Relaxed structures from a DFT study of aniline adsorbed on bare Ni(111)

They can include metastable forms and reference structures, such as a clean host or a free molecule. Learned potentials proposed many of the starting structures, and made any amorphous part.

A slab (C6H7NNi64, net moment 48 μB), relaxed in r2SCAN+rVV10 with the first 32 atoms held:
78
Lattice="9.8011 0 0 -4.9006 8.488 0 0 0 27" pbc="T T F"
Ni 0 1.415 5
Ni 2.45 1.415 5
Ni 4.901 1.415 5
Ni 7.351 1.415 5
Ni -1.225 3.537 5
Ni 1.225 3.537 5
Ni 3.675 3.537 5
Ni 6.126 3.537 5
Ni -2.45 5.659 5
Ni 0 5.659 5
Ni 2.45 5.659 5
Ni 4.901 5.659 5
Ni -3.675 7.781 5
Ni -1.225 7.781 5
Ni 1.225 7.781 5
Ni 3.675 7.781 5
Ni 1.225 0.707 7.001
Ni 3.675 0.707 7.001
Ni 6.126 0.707 7.001
Ni 8.576 0.707 7.001
Ni 0 2.829 7.001
Ni 2.45 2.829 7.001
Ni 4.901 2.829 7.001
Ni 7.351 2.829 7.001
Ni -1.225 4.951 7.001
Ni 1.225 4.951 7.001
Ni 3.675 4.951 7.001
Ni 6.126 4.951 7.001
Ni -2.45 7.073 7.001
Ni 0 7.073 7.001
Ni 2.45 7.073 7.001
Ni 4.901 7.073 7.001
Ni 1.223 2.121 8.982
Ni 3.691 2.117 8.98
Ni 6.15 2.096 9.003
Ni 8.57 2.096 9.002
Ni -2.436 4.229 8.983
Ni 0.008 4.245 9.011
Ni 4.91 4.239 8.985
Ni 2.459 4.264 9.003
Ni -3.669 6.358 8.97
Ni -1.203 6.352 8.993
Ni 1.237 6.36 9.025
Ni 3.679 6.374 9.005
Ni -2.444 8.486 8.959
Ni 0.022 8.473 8.979
Ni 2.462 8.464 9.029
Ni 4.898 8.476 8.99
Ni 4.878 1.422 10.948
Ni -3.612 7.768 10.935
Ni -1.266 7.79 10.909
Ni 0.046 1.419 10.959
Ni 2.462 1.413 10.961
Ni -1.229 3.506 10.965
Ni 1.246 3.509 10.954
Ni 3.696 3.515 10.961
Ni 6.143 3.52 10.97
Ni -2.453 5.632 10.955
Ni 2.503 5.648 11.045
Ni 4.959 5.615 10.954
Ni 1.161 7.774 11.036
Ni 7.347 1.374 11.102
Ni -0.036 5.615 11.081
Ni 3.788 7.762 11.072
C 8.489 0.052 13.011
C 7.189 0.679 13.018
C 2.569 6.251 12.986
C 1.277 6.889 12.971
C 3.727 7.12 13.012
C 1.122 8.302 13.014
N 0.141 6.024 13.081
H 5.067 0.228 13.328
H 9.344 0.651 13.312
H 4.671 6.689 13.333
H -0.694 6.489 13.423
H 7.089 1.647 13.504
H 2.65 5.28 13.473
H 0.33 5.184 13.619

A slab (C6H7NNi64, net moment 48 μB), relaxed in r2SCAN+rVV10 with the first 32 atoms held:
78
Lattice="9.8011 0 0 -4.9006 8.488 0 0 0 27" pbc="T T F"
Ni 0 1.415 5
Ni 2.45 1.415 5
Ni 4.901 1.415 5
Ni 7.351 1.415 5
Ni -1.225 3.537 5
Ni 1.225 3.537 5
Ni 3.675 3.537 5
Ni 6.126 3.537 5
Ni -2.45 5.659 5
Ni 0 5.659 5
Ni 2.45 5.659 5
Ni 4.901 5.659 5
Ni -3.675 7.781 5
Ni -1.225 7.781 5
Ni 1.225 7.781 5
Ni 3.675 7.781 5
Ni 1.225 0.707 7.001
Ni 3.675 0.707 7.001
Ni 6.126 0.707 7.001
Ni 8.576 0.707 7.001
Ni 0 2.829 7.001
Ni 2.45 2.829 7.001
Ni 4.901 2.829 7.001
Ni 7.351 2.829 7.001
Ni -1.225 4.951 7.001
Ni 1.225 4.951 7.001
Ni 3.675 4.951 7.001
Ni 6.126 4.951 7.001
Ni -2.45 7.073 7.001
Ni 0 7.073 7.001
Ni 2.45 7.073 7.001
Ni 4.901 7.073 7.001
Ni -1.206 2.122 8.98
Ni 1.244 2.131 8.993
Ni 3.686 2.125 8.988
Ni 6.134 2.122 8.978
Ni -2.439 4.238 8.983
Ni 0.031 4.243 9.026
Ni 2.473 4.242 9.026
Ni 4.897 4.239 9.016
Ni -1.21 6.344 9.005
Ni 1.234 6.346 9.003
Ni 3.679 6.343 9.003
Ni 6.112 6.34 9.009
Ni -4.889 8.478 8.98
Ni -2.446 8.479 8.979
Ni 0.006 8.474 8.961
Ni 2.466 8.475 8.968
Ni 4.948 1.361 10.936
Ni -1.22 7.778 10.95
Ni 1.237 7.829 10.915
Ni 3.704 7.814 10.945
Ni 0.013 1.4 10.96
Ni 2.474 1.358 10.953
Ni 7.381 1.409 10.969
Ni -1.217 3.508 10.96
Ni 1.265 3.496 11.041
Ni 6.188 3.508 10.963
Ni -2.449 5.643 10.962
Ni 2.45 5.719 11.037
Ni -3.658 7.767 10.963
Ni 3.755 3.441 11.07
Ni 4.895 5.642 11.097
Ni -0.026 5.682 11.085
C 3.069 3.093 12.998
C 1.748 3.687 12.984
C 4.244 3.9 13.018
C 1.682 5.127 12.975
C 4.162 5.341 13.013
C 2.844 5.945 13.023
N 0.381 5.705 13.093
H 3.147 2.054 13.305
H 5.183 3.442 13.318
H 2.747 6.979 13.343
H 0.384 6.656 13.446
H 0.94 3.146 13.476
H 4.972 5.901 13.476
H -0.271 5.126 13.612

A slab (C6H7NNi64, net moment 48.5 μB), relaxed in r2SCAN+rVV10 with the first 32 atoms held:
78
Lattice="9.8011 0 0 -4.9006 8.488 0 0 0 27" pbc="T T F"
Ni 0 1.415 5
Ni 2.45 1.415 5
Ni 4.901 1.415 5
Ni 7.351 1.415 5
Ni -1.225 3.537 5
Ni 1.225 3.537 5
Ni 3.675 3.537 5
Ni 6.126 3.537 5
Ni -2.45 5.659 5
Ni 0 5.659 5
Ni 2.45 5.659 5
Ni 4.901 5.659 5
Ni -3.675 7.781 5
Ni -1.225 7.781 5
Ni 1.225 7.781 5
Ni 3.675 7.781 5
Ni 1.225 0.707 7.001
Ni 3.675 0.707 7.001
Ni 6.126 0.707 7.001
Ni 8.576 0.707 7.001
Ni 0 2.829 7.001
Ni 2.45 2.829 7.001
Ni 4.901 2.829 7.001
Ni 7.351 2.829 7.001
Ni -1.225 4.951 7.001
Ni 1.225 4.951 7.001
Ni 3.675 4.951 7.001
Ni 6.126 4.951 7.001
Ni -2.45 7.073 7.001
Ni 0 7.073 7.001
Ni 2.45 7.073 7.001
Ni 4.901 7.073 7.001
Ni -1.21 2.115 8.975
Ni 1.234 2.133 8.997
Ni 3.684 2.112 8.973
Ni 6.139 2.113 8.974
Ni -2.435 4.238 8.975
Ni 4.907 4.241 8.976
Ni 0.022 4.251 9.001
Ni 2.456 4.25 8.996
Ni -3.665 6.363 8.976
Ni -1.197 6.354 9.008
Ni 1.236 6.362 9.031
Ni 3.668 6.358 9.007
Ni -2.436 8.478 8.987
Ni 0.026 8.469 9.01
Ni 2.458 8.468 9.001
Ni 4.891 8.471 9.001
Ni 4.913 1.442 10.948
Ni 7.378 1.449 10.943
Ni -1.229 3.51 10.95
Ni 3.726 3.496 10.944
Ni -2.462 5.636 10.95
Ni 0.021 1.407 10.968
Ni 2.47 1.406 10.962
Ni 1.251 3.497 10.994
Ni 6.147 3.529 10.969
Ni 2.509 5.611 11.042
Ni 4.958 5.636 10.95
Ni -3.66 7.768 10.962
Ni -1.238 7.788 10.983
Ni 3.71 7.782 11.018
Ni -0.024 5.625 11.062
Ni 1.249 7.84 11.067
C 2.513 7.179 12.943
C 1.374 4.994 12.954
C 2.587 5.747 13.012
C 0.093 5.649 13.078
C 1.246 7.848 13.085
H 1.416 3.932 13.204
C 0.057 7.069 13.234
H 3.411 7.75 13.192
H 3.504 5.273 13.348
H 6.133 0.385 13.442
H 3.722 0.188 13.494
H -0.744 5.075 13.463
H -1.967 7.177 13.488
N -1.099 7.676 13.639

A slab (C6H7NNi64, net moment 38.1 μB), relaxed in rev-vdW-DF2 with the first 32 atoms held:
78
Lattice="9.8913 0 0 -4.9457 8.5661 0 0 0 27.2484" pbc="T T F"
Ni 0 1.428 5.046
Ni 2.472 1.428 5.046
Ni 4.946 1.428 5.046
Ni 7.419 1.428 5.046
Ni -1.236 3.57 5.046
Ni 1.236 3.57 5.046
Ni 3.709 3.57 5.046
Ni 6.182 3.57 5.046
Ni -2.473 5.711 5.046
Ni 0 5.711 5.046
Ni 2.473 5.711 5.046
Ni 4.946 5.711 5.046
Ni -3.709 7.853 5.046
Ni -1.236 7.853 5.046
Ni 1.236 7.853 5.046
Ni 3.709 7.853 5.046
Ni 1.236 0.714 7.065
Ni 3.709 0.714 7.065
Ni 6.182 0.714 7.065
Ni 8.655 0.714 7.065
Ni 0 2.855 7.065
Ni 2.472 2.855 7.065
Ni 4.946 2.855 7.065
Ni 7.419 2.855 7.065
Ni -1.236 4.997 7.065
Ni 1.236 4.997 7.065
Ni 3.709 4.997 7.065
Ni 6.182 4.997 7.065
Ni -2.473 7.138 7.065
Ni 0 7.138 7.065
Ni 2.473 7.138 7.065
Ni 4.946 7.138 7.065
Ni -0.004 8.559 9.047
Ni -1.22 2.146 9.068
Ni 6.191 2.142 9.065
Ni 1.249 2.156 9.078
Ni 3.716 2.152 9.078
Ni -2.463 4.282 9.071
Ni 0.029 4.291 9.118
Ni 2.496 4.287 9.115
Ni 4.941 4.282 9.105
Ni -1.222 6.408 9.095
Ni 1.242 6.41 9.086
Ni 3.71 6.411 9.089
Ni 6.167 6.406 9.097
Ni -4.936 8.562 9.066
Ni -2.474 8.56 9.064
Ni 2.484 8.564 9.054
Ni 4.982 1.388 11.039
Ni 1.235 7.912 11.009
Ni 3.726 7.893 11.044
Ni 0.011 1.425 11.062
Ni 2.483 1.38 11.05
Ni 7.444 1.433 11.069
Ni -1.23 3.555 11.061
Ni 6.232 3.552 11.062
Ni -2.484 5.706 11.067
Ni 2.455 5.78 11.143
Ni -3.707 7.847 11.068
Ni -1.246 7.86 11.055
Ni 1.282 3.533 11.153
Ni 3.785 3.477 11.194
Ni -0.039 5.749 11.189
Ni 4.928 5.707 11.208
C 3.171 3.195 13.133
C 1.841 3.774 13.089
C 4.343 4.018 13.136
C 1.756 5.221 13.055
C 4.245 5.463 13.133
C 2.917 6.057 13.118
N 0.438 5.781 13.169
H 5.292 3.571 13.445
H 2.808 7.098 13.441
H 3.259 2.155 13.463
H 0.426 6.749 13.507
H 1.03 3.227 13.588
H 5.047 6.037 13.611
H -0.206 5.199 13.712

A slab (C6H7NNi64, net moment 39.6 μB), relaxed in vdW-DF2 with the first 32 atoms held:
78
Lattice="10.2343 0 0 -5.1172 8.8632 0 0 0 28.1934" pbc="T T F"
Ni 0 1.478 5.221
Ni 2.558 1.478 5.221
Ni 5.118 1.478 5.221
Ni 7.676 1.478 5.221
Ni -1.279 3.693 5.221
Ni 1.279 3.693 5.221
Ni 3.837 3.693 5.221
Ni 6.397 3.693 5.221
Ni -2.558 5.909 5.221
Ni 0 5.909 5.221
Ni 2.558 5.909 5.221
Ni 5.118 5.909 5.221
Ni -3.837 8.125 5.221
Ni -1.279 8.125 5.221
Ni 1.279 8.125 5.221
Ni 3.837 8.125 5.221
Ni 1.279 0.738 7.31
Ni 3.837 0.738 7.31
Ni 6.397 0.738 7.31
Ni 8.955 0.738 7.31
Ni 0 2.954 7.31
Ni 2.558 2.954 7.31
Ni 5.118 2.954 7.31
Ni 7.676 2.954 7.31
Ni -1.279 5.17 7.31
Ni 1.279 5.17 7.31
Ni 3.837 5.17 7.31
Ni 6.397 5.17 7.31
Ni -2.558 7.386 7.31
Ni 0 7.386 7.31
Ni 2.558 7.386 7.31
Ni 5.118 7.386 7.31
Ni -1.277 2.216 9.385
Ni 1.277 2.216 9.384
Ni 3.837 2.214 9.39
Ni 6.397 2.215 9.394
Ni -2.558 4.433 9.384
Ni 0 4.45 9.426
Ni 2.557 4.431 9.387
Ni 5.118 4.432 9.39
Ni -3.835 6.649 9.384
Ni -1.265 6.639 9.426
Ni 1.263 6.637 9.427
Ni 3.836 6.648 9.384
Ni -5.116 8.861 9.388
Ni -2.559 8.859 9.385
Ni -0.001 8.861 9.385
Ni 2.559 8.86 9.385
Ni -1.302 3.675 11.437
Ni 1.287 3.67 11.44
Ni -2.587 5.907 11.445
Ni 2.582 5.91 11.441
Ni -1.293 8.148 11.446
Ni 1.283 8.15 11.44
Ni -0.006 1.473 11.453
Ni 2.556 1.474 11.458
Ni 5.114 1.481 11.464
Ni 7.673 1.477 11.465
Ni 3.845 3.688 11.455
Ni 6.39 3.692 11.464
Ni 5.117 5.911 11.458
Ni -3.843 8.126 11.462
Ni 3.837 8.129 11.456
Ni -0.011 5.915 11.662
N -0.022 5.92 13.845
H -0.928 5.529 14.096
H -0.02 6.907 14.098
H 0.018 3.314 14.494
C 1.073 5.198 14.46
H 2.378 6.918 14.521
C 0.954 3.821 14.697
C 2.286 5.856 14.713
C 2.055 3.104 15.179
C 3.38 5.128 15.193
H 1.961 2.038 15.344
C 3.272 3.751 15.42
H 4.319 5.638 15.37
H 4.128 3.19 15.773
